Relaxed structures from a DFT study of the reaction H* + H* → H2(g) (recombinative desorption) at the two atoms of one dimer (Ge-H and Ge-H) on otherwise clean Ge(001)-2×1

They can include metastable forms and reference structures, such as a clean host or a free molecule. Learned potentials proposed many of the starting structures, and made any amorphous part.

A slab (Ge112H34), relaxed in r2SCAN+rVV10 with the first 64 atoms held:
146
Lattice="16.001 0 0 0 16.001 0 0 0 22.5" pbc="T T F"
H 2 0.829 6
H 6 0.829 6
H 10.001 0.829 6
H 14.001 0.829 6
H 2 3.171 6
H 6 3.171 6
H 10.001 3.171 6
H 14.001 3.171 6
H 2 4.829 6
H 6 4.829 6
H 10.001 4.829 6
H 14.001 4.829 6
H 2 7.171 6
H 6 7.171 6
H 10.001 7.171 6
H 14.001 7.171 6
H 2 8.83 6
H 6 8.83 6
H 10.001 8.83 6
H 14.001 8.83 6
H 2 11.172 6
H 6 11.172 6
H 10.001 11.172 6
H 14.001 11.172 6
H 2 12.83 6
H 6 12.83 6
H 10.001 12.83 6
H 14.001 12.83 6
H 2 15.172 6
H 6 15.172 6
H 10.001 15.172 6
H 14.001 15.172 6
Ge 2 2 7
Ge 6 2 7
Ge 10.001 2 7
Ge 14.001 2 7
Ge 2 6 7
Ge 6 6 7
Ge 10.001 6 7
Ge 14.001 6 7
Ge 2 10.001 7
Ge 6 10.001 7
Ge 10.001 10.001 7
Ge 14.001 10.001 7
Ge 2 14.001 7
Ge 6 14.001 7
Ge 10.001 14.001 7
Ge 14.001 14.001 7
Ge 0 2 8.414
Ge 4 2 8.414
Ge 8.001 2 8.414
Ge 12.001 2 8.414
Ge 0 6 8.414
Ge 4 6 8.414
Ge 8.001 6 8.414
Ge 12.001 6 8.414
Ge 0 10.001 8.414
Ge 4 10.001 8.414
Ge 8.001 10.001 8.414
Ge 12.001 10.001 8.414
Ge 0 14.001 8.414
Ge 4 14.001 8.414
Ge 8.001 14.001 8.414
Ge 12.001 14.001 8.414
Ge 4.064 0 9.823
Ge 7.99 0 9.827
Ge 12.062 0 9.825
Ge 15.987 0 9.827
Ge 4.019 4 9.826
Ge 7.941 3.999 9.824
Ge 12.014 3.997 9.821
Ge 15.943 4 9.822
Ge 4.065 8 9.825
Ge 7.98 8 9.822
Ge 12.049 8 9.821
Ge 15.99 8.001 9.825
Ge 4.019 12 9.826
Ge 7.941 12.002 9.824
Ge 12.015 12.004 9.82
Ge 15.943 12.002 9.822
Ge 2.033 0.001 11.145
Ge 1.972 4.001 11.144
Ge 9.975 3.999 11.143
Ge 2.033 8.001 11.147
Ge 10.02 8 11.144
Ge 1.971 12 11.144
Ge 9.976 11.998 11.141
Ge 10.035 -0.001 11.154
Ge 6.031 0 11.329
Ge 14.028 0.001 11.332
Ge 5.975 4.007 11.333
Ge 13.972 3.994 11.321
Ge 6.029 8.001 11.336
Ge 14.021 8.002 11.316
Ge 5.975 11.995 11.333
Ge 13.972 12.008 11.322
Ge 2 2.001 12.533
Ge 9.996 2.002 12.541
Ge 2 5.999 12.535
Ge 9.961 5.993 12.513
Ge 2.001 10.002 12.536
Ge 9.96 10.006 12.513
Ge 2 14 12.533
Ge 9.996 13.994 12.537
Ge 5.998 2.002 12.787
Ge 14 2.002 12.793
Ge 6.017 6 12.803
Ge 14.014 6 12.772
Ge 6.017 10.002 12.801
Ge 14.013 10.003 12.772
Ge 5.999 14.001 12.789
Ge 14 14.001 12.795
Ge 3.912 1.875 14.127
Ge 11.913 1.864 14.137
Ge 0.087 2.128 14.128
Ge 8.078 2.131 14.135
Ge 0.088 5.868 14.131
Ge 8.118 5.911 14.121
Ge 11.901 6.027 14.064
Ge 3.918 6.132 14.125
Ge 3.92 9.874 14.125
Ge 11.9 9.979 14.064
Ge 0.087 10.13 14.131
Ge 8.117 10.092 14.121
Ge 0.088 13.87 14.129
Ge 8.082 13.872 14.131
Ge 3.913 14.13 14.128
Ge 11.911 14.144 14.135
Ge 8.982 0.003 14.916
Ge 3.016 4.006 14.917
Ge 10.954 3.956 14.938
Ge 0.984 7.999 14.916
Ge 3.016 12 14.917
Ge 10.954 12.051 14.939
Ge 0.988 15.999 14.915
Ge 8.674 8.002 15.292
Ge 11.168 8.003 15.326
Ge 3.378 0.002 15.739
Ge 11.373 0.003 15.747
Ge 0.623 3.997 15.744
Ge 8.572 4.021 15.734
Ge 3.375 8.003 15.736
Ge 0.623 12.001 15.745
Ge 8.571 11.983 15.734
H 11.763 8.002 16.744
H 8.216 8.001 16.762

A slab (Ge112H34), relaxed in r2SCAN+rVV10 with the first 64 atoms held:
146
Lattice="16.001 0 0 0 16.001 0 0 0 22.5" pbc="T T F"
H 2 0.829 6
H 6 0.829 6
H 10.001 0.829 6
H 14.001 0.829 6
H 2 3.171 6
H 6 3.171 6
H 10.001 3.171 6
H 14.001 3.171 6
H 2 4.829 6
H 6 4.829 6
H 10.001 4.829 6
H 14.001 4.829 6
H 2 7.171 6
H 6 7.171 6
H 10.001 7.171 6
H 14.001 7.171 6
H 2 8.83 6
H 6 8.83 6
H 10.001 8.83 6
H 14.001 8.83 6
H 2 11.172 6
H 6 11.172 6
H 10.001 11.172 6
H 14.001 11.172 6
H 2 12.83 6
H 6 12.83 6
H 10.001 12.83 6
H 14.001 12.83 6
H 2 15.172 6
H 6 15.172 6
H 10.001 15.172 6
H 14.001 15.172 6
Ge 2 2 7
Ge 6 2 7
Ge 10.001 2 7
Ge 14.001 2 7
Ge 2 6 7
Ge 6 6 7
Ge 10.001 6 7
Ge 14.001 6 7
Ge 2 10.001 7
Ge 6 10.001 7
Ge 10.001 10.001 7
Ge 14.001 10.001 7
Ge 2 14.001 7
Ge 6 14.001 7
Ge 10.001 14.001 7
Ge 14.001 14.001 7
Ge 0 2 8.414
Ge 4 2 8.414
Ge 8.001 2 8.414
Ge 12.001 2 8.414
Ge 0 6 8.414
Ge 4 6 8.414
Ge 8.001 6 8.414
Ge 12.001 6 8.414
Ge 0 10.001 8.414
Ge 4 10.001 8.414
Ge 8.001 10.001 8.414
Ge 12.001 10.001 8.414
Ge 0 14.001 8.414
Ge 4 14.001 8.414
Ge 8.001 14.001 8.414
Ge 12.001 14.001 8.414
Ge 4.015 0 9.827
Ge 7.938 0 9.825
Ge 12.011 -0.001 9.827
Ge 15.937 0 9.823
Ge 4.06 3.999 9.822
Ge 7.987 3.998 9.82
Ge 12.061 3.999 9.824
Ge 15.984 4.001 9.826
Ge 4.012 8 9.825
Ge 7.951 8 9.821
Ge 12.021 8 9.822
Ge 15.936 8.001 9.825
Ge 4.059 12.002 9.822
Ge 7.988 12.004 9.821
Ge 12.061 12.002 9.824
Ge 15.984 12.001 9.826
Ge 1.967 0.001 11.144
Ge 2.03 4.002 11.144
Ge 10.026 4.002 11.142
Ge 1.967 8.001 11.147
Ge 9.98 8.001 11.143
Ge 2.03 12.003 11.144
Ge 10.027 12.001 11.143
Ge 9.966 0 11.152
Ge 5.974 -0.001 11.333
Ge 13.971 0 11.33
Ge 6.03 3.993 11.321
Ge 14.027 4.006 11.333
Ge 5.981 8 11.318
Ge 13.973 8 11.337
Ge 6.03 12.006 11.322
Ge 14.027 11.994 11.334
Ge 2.001 2.002 12.531
Ge 10.007 2.005 12.536
Ge 2 6 12.537
Ge 10.043 5.994 12.513
Ge 2.001 10.004 12.534
Ge 10.042 10.007 12.513
Ge 2.001 14.003 12.535
Ge 10.007 13.998 12.54
Ge 6.002 2.001 12.795
Ge 14.005 2.001 12.789
Ge 5.99 5.998 12.773
Ge 13.986 5.999 12.802
Ge 5.988 10.001 12.773
Ge 13.986 10.001 12.804
Ge 6.003 13.998 12.794
Ge 14.005 13.999 12.788
Ge 0.09 1.87 14.128
Ge 8.092 1.858 14.133
Ge 3.912 2.128 14.127
Ge 11.921 2.129 14.131
Ge 3.915 5.867 14.133
Ge 11.886 5.91 14.122
Ge 8.103 6.025 14.065
Ge 0.082 6.128 14.127
Ge 0.084 9.868 14.126
Ge 8.103 9.974 14.064
Ge 3.912 10.13 14.13
Ge 11.885 10.091 14.122
Ge 3.915 13.868 14.13
Ge 11.924 13.87 14.135
Ge 0.088 14.126 14.129
Ge 8.09 14.141 14.136
Ge 11.021 -0.001 14.917
Ge 0.985 4.001 14.917
Ge 9.05 3.951 14.935
Ge 3.016 7.997 14.914
Ge 0.985 11.995 14.917
Ge 9.05 12.047 14.936
Ge 3.014 15.998 14.913
Ge 8.836 7.999 15.327
Ge 11.33 8 15.294
Ge 8.63 0 15.748
Ge 3.379 3.995 15.745
Ge 11.431 4.018 15.735
Ge 0.627 7.998 15.738
Ge 3.379 12 15.746
Ge 11.43 11.981 15.736
Ge 0.624 15.999 15.741
H 8.243 8 16.746
H 11.788 8.001 16.764

A slab (Ge112H32), relaxed in r2SCAN+rVV10 with the first 64 atoms held:
144
Lattice="16.001 0 0 0 16.001 0 0 0 22.5" pbc="T T F"
H 2 0.829 6
H 6 0.829 6
H 10.001 0.829 6
H 14.001 0.829 6
H 2 3.171 6
H 6 3.171 6
H 10.001 3.171 6
H 14.001 3.171 6
H 2 4.829 6
H 6 4.829 6
H 10.001 4.829 6
H 14.001 4.829 6
H 2 7.171 6
H 6 7.171 6
H 10.001 7.171 6
H 14.001 7.171 6
H 2 8.83 6
H 6 8.83 6
H 10.001 8.83 6
H 14.001 8.83 6
H 2 11.172 6
H 6 11.172 6
H 10.001 11.172 6
H 14.001 11.172 6
H 2 12.83 6
H 6 12.83 6
H 10.001 12.83 6
H 14.001 12.83 6
H 2 15.172 6
H 6 15.172 6
H 10.001 15.172 6
H 14.001 15.172 6
Ge 2 2 7
Ge 6 2 7
Ge 10.001 2 7
Ge 14.001 2 7
Ge 2 6 7
Ge 6 6 7
Ge 10.001 6 7
Ge 14.001 6 7
Ge 2 10.001 7
Ge 6 10.001 7
Ge 10.001 10.001 7
Ge 14.001 10.001 7
Ge 2 14.001 7
Ge 6 14.001 7
Ge 10.001 14.001 7
Ge 14.001 14.001 7
Ge 0 2 8.414
Ge 4 2 8.414
Ge 8.001 2 8.414
Ge 12.001 2 8.414
Ge 0 6 8.414
Ge 4 6 8.414
Ge 8.001 6 8.414
Ge 12.001 6 8.414
Ge 0 10.001 8.414
Ge 4 10.001 8.414
Ge 8.001 10.001 8.414
Ge 12.001 10.001 8.414
Ge 0 14.001 8.414
Ge 4 14.001 8.414
Ge 8.001 14.001 8.414
Ge 12.001 14.001 8.414
Ge 4.012 0 9.825
Ge 7.935 0 9.823
Ge 12.013 -0.001 9.825
Ge 15.936 0 9.823
Ge 4.065 4 9.823
Ge 7.988 4 9.825
Ge 12.066 4 9.823
Ge 15.989 4.001 9.824
Ge 4.012 8 9.825
Ge 7.935 8 9.823
Ge 12.013 8 9.825
Ge 15.936 8.001 9.823
Ge 4.065 12.001 9.823
Ge 7.988 12.001 9.825
Ge 12.066 12.001 9.823
Ge 15.989 12.001 9.825
Ge 1.966 0.002 11.144
Ge 2.034 4.004 11.143
Ge 10.035 4 11.143
Ge 1.966 8.002 11.144
Ge 9.966 7.999 11.143
Ge 2.034 12.004 11.143
Ge 10.035 12 11.143
Ge 9.966 15.999 11.143
Ge 5.969 0 11.329
Ge 13.969 0 11.329
Ge 6.031 4 11.329
Ge 14.032 4 11.329
Ge 5.969 8.001 11.329
Ge 13.969 8 11.329
Ge 6.032 12 11.329
Ge 14.032 12 11.329
Ge 2 2.004 12.531
Ge 10 1.999 12.53
Ge 2 6.003 12.535
Ge 10.001 5.999 12.535
Ge 2 10.004 12.532
Ge 10 9.999 12.532
Ge 2 14.003 12.535
Ge 9.999 13.999 12.535
Ge 6 2 12.79
Ge 14 2 12.79
Ge 6 6 12.789
Ge 14.001 6 12.789
Ge 6 10 12.791
Ge 14.001 10 12.791
Ge 6 14.001 12.789
Ge 14 14 12.789
Ge 0.086 1.867 14.127
Ge 8.088 1.871 14.125
Ge 3.912 2.129 14.126
Ge 11.913 2.132 14.125
Ge 3.915 5.868 14.129
Ge 11.915 5.871 14.128
Ge 0.086 6.128 14.128
Ge 8.085 6.132 14.129
Ge 0.087 9.868 14.127
Ge 8.088 9.871 14.126
Ge 3.912 10.129 14.126
Ge 11.913 10.131 14.126
Ge 3.915 13.868 14.129
Ge 11.915 13.87 14.127
Ge 0.085 14.128 14.127
Ge 8.085 14.131 14.128
Ge 11.014 0 14.91
Ge 0.984 3.997 14.913
Ge 8.986 4.002 14.911
Ge 3.014 7.998 14.912
Ge 11.015 8.001 14.913
Ge 0.985 11.998 14.913
Ge 8.986 12.002 14.913
Ge 3.014 15.998 14.91
Ge 8.624 0.001 15.74
Ge 3.376 3.998 15.742
Ge 11.376 4 15.74
Ge 0.624 7.998 15.741
Ge 8.624 8.002 15.742
Ge 3.376 11.998 15.742
Ge 11.377 12.001 15.741
Ge 0.624 15.998 15.74
